Relaxed structures from a DFT study of interstitial H near the interface of amorphous SiO2 on amorphous InGaZnO4

They can include metastable forms and reference structures, such as a clean host or a free molecule. Learned potentials proposed many of the starting structures, and made any amorphous part.

A periodic cell (Ga40HIn40O300Si70Zn40, charge -1), relaxed in HSE06:
491
Lattice="11 11 0 -11 11 0 0 0 26.3236" pbc="T T T"
Si -1.695 10.075 0.092
Si 9.302 10.08 0.084
O -3.385 9.972 0.168
O 7.612 9.972 0.167
O -1.248 11.548 0.391
O 9.743 11.557 0.369
O -4.286 12.902 0.404
O 6.708 12.905 0.411
O 1.542 7.503 0.521
O -6.358 14.768 0.55
O 1.551 18.507 0.519
Zn -2.154 2.16 0.593
Zn 0.426 5.806 0.61
Zn -2.158 13.15 0.583
O 4.637 14.77 0.551
Zn 0.431 16.818 0.589
O 2.169 2.519 0.719
Ga -4.734 11.165 0.713
Ga 6.265 11.163 0.71
O 2.161 13.515 0.705
O -8.845 10.476 0.809
O 2.158 10.48 0.801
In -5.617 5.807 0.922
In 5.381 5.803 0.916
O -1.481 6.057 0.998
O -1.473 17.058 0.988
O -4.354 7.455 1.108
O 6.65 7.451 1.101
O -1.021 9.042 1.171
O -1.018 20.057 1.166
In -2.395 7.6 1.892
Ga 0.91 8.698 1.94
In -2.387 18.605 1.878
Ga 0.929 19.724 1.932
Zn 2.971 3.891 1.999
Zn 2.983 14.885 1.974
O -1.972 3.247 2.171
O 1.03 4.739 2.203
In -9.102 12.022 2.2
In 1.893 12.017 2.183
O -1.961 14.23 2.163
O 1.041 15.74 2.182
O -4.975 10.781 2.466
O 6.022 10.778 2.465
O 4.306 5.415 2.67
Zn 4.589 9.388 2.741
O 4.308 16.415 2.675
O 2.697 8.467 2.848
Zn -6.407 9.401 2.758
Ga -0.334 3.615 2.877
O -8.301 8.478 2.858
Ga -0.328 14.62 2.855
O -0.046 7.469 3.104
O -10.263 10.261 3.111
O 0.727 10.256 3.102
O -0.043 18.482 3.078
O -5.029 13.844 3.18
O 5.968 13.847 3.184
O 0.388 1.989 3.265
O 3.491 10.942 3.344
O 0.419 13.009 3.288
O -7.508 10.95 3.357
O -7.918 13.539 3.441
O 3.1 13.531 3.419
Zn 7.831 13.497 3.447
Zn -3.161 13.515 3.461
O 8.149 8.56 3.647
O -2.851 8.554 3.661
Zn 3.637 6.991 3.772
Zn -3.61 10.305 3.843
Zn 7.387 10.306 3.847
Ga -5.454 15.519 3.794
Ga 5.537 15.516 3.808
Zn 3.653 18.005 3.761
O -4.002 5.621 3.933
O -3.987 16.621 3.916
Zn 0.795 16.909 3.903
Zn 0.778 5.885 3.96
In -5.99 12.219 4.027
In 5.011 12.209 4.007
Ga -8.79 9.885 4.182
Ga 2.212 9.871 4.159
O -2.468 11.85 4.217
O 8.519 11.851 4.215
O -5.877 8.224 4.277
O 5.122 8.215 4.266
O -0.656 4.507 4.517
O -0.661 15.543 4.48
In -0.398 0.642 4.649
In -0.389 11.624 4.631
In -1.063 8.164 4.787
In -1.056 19.17 4.764
Zn -4.186 7.408 4.878
Zn 6.828 7.403 4.855
O 2.403 17.154 4.938
O 2.406 6.136 4.961
Ga -8.471 13.233 5.194
Ga 2.521 13.206 5.152
O -4.851 10.891 5.25
O 6.139 10.899 5.259
In -2.587 4.934 5.363
O -9.302 11.584 5.396
O 1.705 11.558 5.379
In -2.602 15.967 5.398
O -6.227 15.592 5.452
O 4.731 15.582 5.46
O -3.695 14.182 5.566
O 7.256 14.182 5.596
O 2.59 9.024 5.704
O -8.353 9.055 5.727
O -0.489 9.854 5.709
O -0.447 20.846 5.684
O -2.428 6.956 5.833
O -2.408 17.976 5.82
O -6.783 12.871 5.887
O 4.21 12.873 5.879
Zn 5.044 9.31 5.975
Zn -5.998 9.371 5.988
O 0.173 7.023 6.125
O 0.198 18.056 6.114
O 1.846 3.611 6.231
O 1.838 14.575 6.211
O -0.954 1.846 6.306
Ga 3.177 4.964 6.338
In -3.091 12.267 6.337
In 7.884 12.26 6.349
O -0.906 12.871 6.282
Zn -0.139 14.662 6.303
Ga 3.116 15.987 6.29
Zn -0.143 3.618 6.481
Ga 1.895 7.517 6.515
Ga 1.9 18.574 6.535
Ga 5.621 14.543 6.747
Ga -5.306 14.578 6.76
O 6.228 7.958 6.947
O -4.816 7.992 6.958
In 1.965 10.468 7.248
O -1.62 4.798 7.29
In -9.008 10.566 7.283
O -1.511 15.803 7.278
O 3.111 6.451 7.402
O 8.176 10.496 7.396
O 3 17.403 7.445
Ga -1.048 6.65 7.509
O 4.224 10.15 7.548
O -2.854 10.552 7.454
Ga -0.965 17.635 7.514
Zn -0.997 9.847 7.589
O -6.802 10.263 7.574
Ga 4.459 11.972 7.611
O -4.861 12.842 7.579
O 6.065 12.852 7.597
O -4.31 15.969 7.638
Zn -0.962 20.803 7.551
O -4.464 4.921 7.712
Ga -6.567 12.115 7.687
Ga 7.526 8.848 7.879
Ga -3.518 8.895 7.879
O -6.853 14.852 7.883
O 3.945 14.897 7.894
O -1.841 8.165 8.245
O 1.608 8.595 8.2
O 2.709 12.256 8.155
O -8.335 12.414 8.18
O 1.614 19.654 8.191
Zn -0.637 12.661 8.312
O -1.784 19.123 8.26
Zn -0.749 1.578 8.379
Zn -5.322 6.65 8.391
Zn 5.693 6.622 8.378
O 0.293 10.974 8.434
O -2.503 13.248 8.43
O 8.39 13.206 8.432
O -10.723 10.946 8.457
Ga 2.384 14.008 8.485
Ga 2.304 3.195 8.581
Ga -3.061 4.031 8.601
Ga -3.008 15.044 8.609
O 0.331 3.16 8.716
O 0.561 14.254 8.744
H 2.068 4.763 8.843
O 0.224 6.24 8.834
O 0.383 17.176 8.794
In 2.301 6.834 9.374
Ga -4.189 12.496 9.367
Ga 6.741 12.502 9.402
In 2.301 17.99 9.404
O 4.361 7.618 9.508
O -6.65 7.669 9.509
Ga -0.231 4.667 9.632
O -4.189 9.155 9.588
O 6.836 9.157 9.573
In 4.719 9.604 9.679
In -6.278 9.666 9.664
O 4.988 11.703 9.673
O -5.986 11.762 9.67
Ga -0.191 15.685 9.661
Zn -6.18 15.058 9.833
Zn 4.808 15.109 9.811
O -4.357 14.318 9.919
O 6.581 14.314 9.94
O -2.018 15.882 9.936
O -2.078 4.839 9.954
Zn 0.928 9.558 9.966
Zn 0.9 20.638 9.992
O -7.842 13.997 10.338
O 3.119 14.004 10.265
O -4.696 6.165 10.436
O -4.637 17.185 10.436
O 3.588 5.548 10.637
O 3.506 16.567 10.567
O -8.142 10.126 10.749
O 2.853 10.102 10.752
O -0.68 10.304 10.842
O -3.33 11.722 10.797
O 7.627 11.742 10.823
In -2.657 9.69 10.864
In 8.319 9.736 10.878
O 10.291 10.347 10.877
In -7.838 12.115 11.044
In 3.168 12.099 11.017
O 1.427 7.929 11.079
O 1.392 18.995 11.107
Ga -3.065 5.826 11.215
Ga -3.028 16.829 11.226
O 0.537 4.939 11.31
Ga -6.208 6.747 11.319
Ga 4.84 6.745 11.323
O 0.554 15.956 11.331
O -1.21 13.469 11.444
O -1.233 2.465 11.482
Zn 2.391 4.307 11.536
Zn 2.39 15.283 11.532
O -2.004 7.248 11.666
O -1.971 18.243 11.696
Ga -0.388 11.855 11.835
In -3.241 13.642 11.789
In 7.745 13.662 11.803
Ga -0.398 0.873 11.897
O 1.295 1.558 12.038
O 1.303 12.554 11.998
O -6.255 8.474 12.091
O 4.772 8.481 12.079
In 0.138 6.874 12.323
O -5.242 13.479 12.37
O 5.742 13.488 12.375
In 0.144 17.889 12.363
Zn -0.41 3.812 12.616
O -3.399 4.629 12.58
Zn -0.419 14.81 12.613
O -3.366 15.609 12.571
In -8.293 8.9 12.736
In 2.71 8.872 12.713
O -3.423 9.474 12.777
O 7.578 9.484 12.794
O 4.618 5.716 13.123
O -7.36 12.126 13.112
O 3.636 12.125 13.084
O 4.582 16.7 13.079
O 2.219 6.842 13.399
O -1.04 11.011 13.409
O 2.206 17.842 13.395
O 2.495 4.169 13.478
Zn -2.476 7.897 13.506
Ga -5.231 9.191 13.533
Ga 5.773 9.189 13.538
O 9.949 11.014 13.459
O 2.483 15.156 13.464
Zn -2.472 18.909 13.518
Si -5.844 12.532 13.566
Si 5.144 12.532 13.564
O -0.737 5.474 13.654
O -0.582 8.352 13.689
O -5.038 11.12 13.688
O 5.953 11.124 13.695
Zn -3.058 11.185 13.716
O -0.732 16.465 13.662
O -0.582 19.355 13.735
O -9.612 10.09 13.785
O 1.394 10.082 13.762
Zn 7.931 11.194 13.755
Si 3.16 5.62 13.915
In -5 15.221 13.893
In 5.978 15.221 13.897
Si 3.139 16.61 13.901
In 1.945 2.083 14.02
In 1.933 13.047 13.999
O -2.735 13.072 14.002
O 8.252 13.085 14.022
Si -0.142 9.838 14.143
O -0.112 2.679 14.169
O -0.108 13.669 14.153
Si -0.142 20.843 14.183
O -4.294 7.785 14.421
O 6.719 7.786 14.434
O -6.891 9.212 14.536
O 4.113 9.202 14.531
O -5.829 13.541 14.798
O 5.143 13.54 14.797
Si -1.507 2.532 14.986
Si -1.501 13.52 14.973
Si -1.215 5.433 15.193
Si -1.213 16.422 15.2
O -2.312 6.624 15.426
O -2.304 17.614 15.444
O -1.885 4.009 15.55
O -4.629 5.322 15.517
O 3.434 5.642 15.51
O -1.88 14.993 15.544
O -4.611 16.311 15.524
O 3.436 16.63 15.491
Si -3.954 6.734 15.626
Si -3.947 17.727 15.636
O -0.632 9.988 15.701
O -0.611 20.998 15.744
O -8.869 12.995 15.993
O 2.133 12.98 15.972
O 0.063 5.665 16.139
Si -6.915 9.688 16.095
Si 4.087 9.675 16.09
O 0.07 16.651 16.138
O -1.253 1.528 16.225
O -1.244 12.514 16.208
O -5.602 10.603 16.302
O 5.4 10.592 16.303
O -8.228 10.501 16.534
O 2.774 10.491 16.527
O -3.085 10.762 16.5
O 7.916 10.763 16.497
Si -1.475 10.981 16.651
Si 9.524 10.994 16.671
Si 3.612 5.118 17.031
Si 3.617 16.117 17.019
O -4.306 7.394 17.056
O 6.694 7.385 17.066
O 4.263 8.444 17.105
O -6.737 8.454 17.107
Si 2.497 11.978 17.144
O -6.596 14.734 17.087
O 4.411 14.735 17.082
Si -8.507 11.986 17.158
Si -4.469 11.188 17.265
Si 6.53 11.184 17.263
O -4.669 12.784 17.426
O 6.332 12.781 17.42
Si 0.595 5.508 17.639
O 2.123 15.964 17.648
Si 0.601 16.502 17.638
O 2.115 4.965 17.655
Si -5.699 7.492 17.875
Si 5.3 7.486 17.881
Si 4.976 13.519 17.948
O 4.486 6.104 17.98
O -7.194 12.409 18.027
O 3.808 12.407 18.012
Si -6.025 13.521 17.954
O 4.489 17.109 17.963
O -1.038 10.737 18.177
O 9.943 10.753 18.202
O -9.706 11.907 18.239
O 1.301 11.909 18.229
O 0.556 6.996 18.284
O 0.559 17.991 18.281
O -0.388 4.541 18.496
O -0.38 15.532 18.493
O -4.52 10.533 18.744
O 6.479 10.533 18.744
Si -0.053 11.691 19.043
Si -0.058 0.699 19.059
O -0.894 2.063 19.288
O -5.235 8.07 19.326
O 5.761 8.072 19.33
O -0.891 13.053 19.273
O -5.644 14.084 19.432
O 5.352 14.079 19.428
O 2.59 8.115 19.596
O 2.593 19.106 19.595
Si 1.151 7.382 19.718
Si 1.152 18.379 19.715
Si -0.645 3.573 19.761
Si -0.643 14.561 19.753
Si -5.122 9.595 19.9
Si 5.875 9.597 19.901
O -6.652 9.946 20.321
O 4.347 9.95 20.325
O 3.121 3.994 20.461
O 0.166 8.391 20.506
O -10.718 11.028 20.479
O 0.283 11.023 20.465
O 3.121 14.993 20.462
O 0.169 19.393 20.499
O 1.356 6.029 20.561
O 1.351 17.024 20.558
O 0.655 3.524 20.705
O -1.887 4.095 20.682
O 0.655 14.515 20.701
Si -6.298 14.835 20.681
Si 4.703 14.832 20.679
O -1.888 15.081 20.671
O 5.26 5.345 20.877
Si -7.668 8.817 20.853
Si 3.329 8.821 20.856
O 5.263 16.342 20.872
Si 1.778 4.581 21.102
Si 1.774 15.576 21.1
Si 0.613 9.717 21.334
O -4.272 9.772 21.251
O 6.728 9.775 21.251
Si 0.616 20.714 21.336
O -6.953 7.647 21.729
O 4.042 7.65 21.731
O -8.812 9.573 21.705
O 2.184 9.577 21.708
O -6.035 13.991 22.031
O 4.97 13.99 22.029
Si -5.989 6.398 22.067
Si 5.008 6.402 22.07
Si -2.179 3.964 22.267
Si -2.183 14.958 22.255
O -4.528 6.955 22.418
O 6.468 6.962 22.417
O -3.458 14.018 22.521
O 7.544 14.026 22.529
O 1.915 4.746 22.695
O -0.167 9.804 22.724
O 1.91 15.745 22.693
O -0.16 20.791 22.728
O -2.105 8.035 22.831
Si -4.236 10.357 22.776
Si 6.769 10.358 22.775
O -2.104 19.03 22.825
O -4.916 11.82 22.881
O 6.092 11.823 22.884
O -0.848 3.434 23.008
O -2.467 5.412 22.98
Si -4.884 13.418 22.998
Si 6.119 13.42 23.001
O -0.852 14.431 22.999
O -2.472 16.409 22.962
O -2.656 10.6 23.083
O 8.351 10.597 23.076
Si -3.148 6.876 23.207
Si -3.149 17.872 23.2
O 4.364 5.576 23.334
O 4.363 16.571 23.327
Si -1.566 9.463 23.405
Si 9.436 9.457 23.401
O -4.886 9.348 23.828
O 6.118 9.351 23.829
Si 2.914 5.08 23.901
Si 2.912 16.079 23.896
O -5.21 13.885 24.515
O 5.786 13.885 24.518
Si -0.443 3.467 24.58
Si -0.443 14.465 24.569
O 2.36 6.365 24.73
O 2.361 17.365 24.727
O 0.728 2.387 24.83
O 2.96 3.715 24.783
O -3.419 6.911 24.813
O 0.728 13.383 24.813
O 2.96 14.714 24.778
O -3.416 17.904 24.806
O -1.319 9.402 24.989
O -1.327 20.395 24.986
O -8.178 9.104 25.071
O 2.82 9.101 25.071
O -8.028 11.945 25.093
O 2.975 11.943 25.081
O -0.122 4.957 25.174
O -0.122 15.955 25.162
O -1.874 3.198 25.329
O -1.871 14.192 25.323
Si 2.24 2.388 25.428
Si 2.238 13.384 25.414
In -4.816 8.455 25.628
In 6.187 8.451 25.624
In -2.309 16.275 25.648
In -2.31 5.28 25.652
Si 2.742 7.598 25.713
Si 2.747 18.599 25.709
Si -7.84 10.504 25.872
Si 3.162 10.504 25.864
Si -5.053 14.22 26.088
Si 5.944 14.221 26.09
O -6.701 7.296 26.185
O 4.294 7.299 26.191
O -4.136 4.562 26.315
O -6.232 10.331 26.3
O 4.768 10.331 26.296
O -4.131 15.56 26.313
